Relaxed structures: Zn0.5Cd0.5Se/MgS0.4375Se0.5625 on Zn0.625Cd0.375Se(001)

Each layer is strained to the substrate's lattice, and an alloy is one quasirandom cell.

Bulk MgS0.4375Se0.5625, strained in its (001) plane (16 Mg, 7 S and 9 Se atoms), relaxed in r2SCAN+rVV10:
32
Lattice="8.235 0 0 0 8.235 0 0 0 11.5698" pbc="T T T"
Mg 0.059 0 0.642
Mg 0.003 4.121 0.581
Mg 4.058 0.06 0.705
Mg 4.115 4.059 0.682
S 2.037 0.021 2.115
Se 6.196 0.021 2.13
Se 2.028 4.099 2.129
Se 6.206 4.099 2.139
Mg 2.056 6.238 3.523
Mg 1.994 1.998 3.586
Mg 6.178 6.179 3.632
Mg 6.237 2.058 3.691
S 0.035 2.045 5.078
Se 4.08 2.053 5.077
Se 0.038 6.179 5.093
Se 4.08 6.184 5.086
Mg 0.062 0.062 6.532
Mg 0.073 4.041 6.521
Mg 4.056 0.004 6.6
Mg 4.053 4.115 6.591
S 2.037 0.029 8.001
Se 6.197 0.031 7.989
S 2.039 4.089 8
Se 6.201 4.089 7.986
Mg 1.997 6.176 9.321
Mg 2.058 2.058 9.418
Mg 6.237 6.179 9.441
Mg 6.176 2.057 9.535
S 0.032 2.047 10.827
S 4.085 2.053 10.833
S 0.034 6.192 10.813
Se 4.083 6.184 10.818

A superlattice of the two layers (12 Cd, 24 Mg, 9 S, 39 Se and 12 Zn atoms), relaxed in r2SCAN:
96
Lattice="8.235 0 0 0 8.235 0 0 0 35.2006" pbc="T T T"
Cd 0.043 4.057 0.744
Cd 4.094 0.02 0.846
Zn 0.027 0.082 0.756
Cd 4.076 4.096 0.808
Se 6.315 0.113 2.242
Se 1.922 0.012 2.334
Se 6.195 4.016 2.349
Se 2.04 4.122 2.461
Zn 2.023 2.029 3.758
Zn 6.221 2.03 3.758
Zn 2.01 6.22 3.756
Cd 6.24 6.216 3.782
Se 4.12 1.946 5.055
Se 0.007 2.062 5.187
Se 4 6.286 5.173
Se 0.134 6.172 5.323
Zn 0.038 0.039 6.603
Zn 4.081 0.036 6.589
Zn 0.036 4.075 6.626
Cd 4.067 4.076 6.613
Se 6.176 0.006 7.889
Se 2.06 0.125 8.019
Se 6.287 4.123 8.031
Se 1.934 4.006 8.166
Zn 2.022 2.017 9.588
Cd 6.235 2.013 9.598
Cd 2.013 6.232 9.581
Cd 6.234 6.235 9.593
Se 4.008 2.054 10.998
Se 4.121 6.173 11.14
Se 0.13 1.922 11.155
Se 0.008 6.3 11.294
Zn 0.042 0.037 12.741
Cd 4.06 0.045 12.697
Cd 0.04 4.068 12.687
Cd 4.062 4.063 12.694
Se 6.266 0.138 14.137
Se 1.958 0.002 14.288
Se 6.169 3.999 14.255
Se 2.051 4.117 14.385
Zn 2.034 2.035 15.698
Zn 6.197 2.029 15.692
Zn 2.028 6.201 15.701
Cd 6.171 6.226 15.654
Se 4.116 2.015 17.04
Se 8.232 2.035 17.086
Se 0.085 6.201 17.175
Se 4.001 6.212 17.154
Mg 4.104 4.082 18.548
Mg 0.002 4.096 18.584
Mg 0.064 0.024 18.662
Mg 4.041 0.034 18.659
S 2.049 0.03 20.093
Se 6.174 0.018 20.083
Se 2.059 4.082 20.073
Se 6.166 4.099 20.068
Mg 2.004 2.001 21.548
Mg 2.058 6.229 21.461
Mg 6.229 2.061 21.618
Mg 6.171 6.173 21.557
S 0.027 2.049 22.997
Se 4.088 2.05 23.019
Se 0.032 6.181 23.009
Se 4.08 6.182 23.015
Mg 0.065 0.069 24.441
Mg 0.072 4.044 24.426
Mg 4.052 0 24.521
Mg 4.048 4.115 24.509
S 2.034 0.022 25.903
Se 6.2 0.021 25.895
S 2.033 4.092 25.895
Se 6.202 4.091 25.89
Mg 1.994 6.171 27.215
Mg 2.061 2.061 27.289
Mg 6.239 6.177 27.349
Mg 6.176 2.052 27.422
S 0.042 2.05 28.691
S 4.079 2.055 28.707
S 0.041 6.181 28.69
Se 4.077 6.174 28.708
Mg 0.023 4.115 30.017
Mg 0.077 8.233 30.048
Mg 4.047 0.065 30.139
Mg 4.103 4.047 30.134
S 2.029 0.014 31.524
Se 6.211 0.019 31.503
Se 2.014 4.098 31.591
Se 6.227 4.089 31.561
Mg 1.963 1.966 33.003
Mg 6.211 6.197 33.003
Mg 2.034 6.261 32.955
Mg 6.286 2.026 33.077
Se 4.098 2.045 34.374
Se 4.108 6.188 34.419
S 0.036 1.937 34.512
Se 0.02 6.302 34.534
